Relaxed crystal structures

Ag2CoO5 (C2/c), relaxed in r2SCAN:
{"group": "C2/c", "cell": {"a": 9.776, "b": 5.801, "c": 6.916, "beta": 111.22}, "sites": [["Ag", "8f", 0.1367, 0.4503, 0.2094], ["Co", "4a", 0, 0, 0], ["O", "4e", 0, 0.8844, 0.25], ["O", "8f", 0.0643, 0.3, 0.4597], ["O", "8f", 0.1844, 0.1078, 0.112]]}

Cu2RhO5 (C2/c), relaxed in r2SCAN:
{"group": "C2/c", "cell": {"a": 9.661, "b": 5.107, "c": 7.035, "beta": 111.8}, "sites": [["Cu", "8f", 0.1254, 0.4882, 0.2146], ["Rh", "4a", 0, 0, 0], ["O", "4e", 0, 0.8098, 0.25], ["O", "8f", 0.083, 0.3419, 0.4482], ["O", "8f", 0.1883, 0.1555, 0.1502]]}

Cu2CoO5 (C2/c), relaxed in r2SCAN:
{"group": "C2/c", "cell": {"a": 9.556, "b": 4.916, "c": 6.879, "beta": 112.23}, "sites": [["Cu", "8f", 0.1256, 0.4871, 0.2167], ["Co", "4a", 0, 0, 0], ["O", "4e", 0, 0.8175, 0.25], ["O", "8f", 0.083, 0.3289, 0.4518], ["O", "8f", 0.1815, 0.1456, 0.142]]}

CoAu2O5 (P-1), relaxed in r2SCAN:
{"group": "P-1", "cell": {"a": 5.669, "b": 8.984, "c": 9.743, "alpha": 108.7, "beta": 103.25, "gamma": 91.84}, "sites": [["Co", "2i", 0.1937, 0.4789, 0.2419], ["Co", "2i", 0.2954, 0.0123, 0.7625], ["Au", "2i", 0.0034, 0.2001, 0.5215], ["Au", "2i", 0.0327, 0.704, 0.0933], ["Au", "2i", 0.4226, 0.2883, 0.4092], ["Au", "2i", 0.4409, 0.7627, 0.9479], ["O", "2i", 0.0145, 0.0433, 0.3271], ["O", "2i", 0.0155, 0.6509, 0.2787], ["O", "2i", 0.0729, 0.6977, 0.8914], ["O", "2i", 0.1966, 0.4503, 0.4119], ["O", "2i", 0.2166, 0.1429, 0.9305], ["O", "2i", 0.2704, 0.5532, 0.1067], ["O", "2i", 0.3523, 0.8801, 0.5933], ["O", "2i", 0.3566, 0.252, 0.5854], ["O", "2i", 0.4033, 0.9218, 0.1348], ["O", "2i", 0.4664, 0.3664, 0.2393]]}

CoAu2O5 (C2), relaxed in r2SCAN:
{"group": "C2", "cell": {"a": 11.468, "b": 5.883, "c": 12.455, "beta": 109.81}, "sites": [["Co", "4c", 0.1234, 0, 0.123], ["Co", "4c", 0.1274, 0.5046, 0.6272], ["Au", "4c", 0.0434, 0.4314, 0.1898], ["Au", "4c", 0.0455, 0.9334, 0.6934], ["Au", "4c", 0.2063, 0.0755, 0.5589], ["Au", "4c", 0.2062, 0.5714, 0.0585], ["O", "2a", 0, 0.9012, 0], ["O", "2b", 0, 0.4339, 0.5], ["O", "4c", 0.001, 0.5975, 0.6895], ["O", "4c", 0.0019, 0.0948, 0.815], ["O", "4c", 0.1079, 0.2986, 0.0723], ["O", "4c", 0.1087, 0.8048, 0.5737], ["O", "4c", 0.142, 0.7035, 0.1769], ["O", "4c", 0.1427, 0.2064, 0.6774], ["O", "4c", 0.2481, 0.9111, 0.4368], ["O", "4c", 0.2493, 0.4085, 0.9366], ["O", "4c", 0.2488, 0.6007, 0.7481]]}
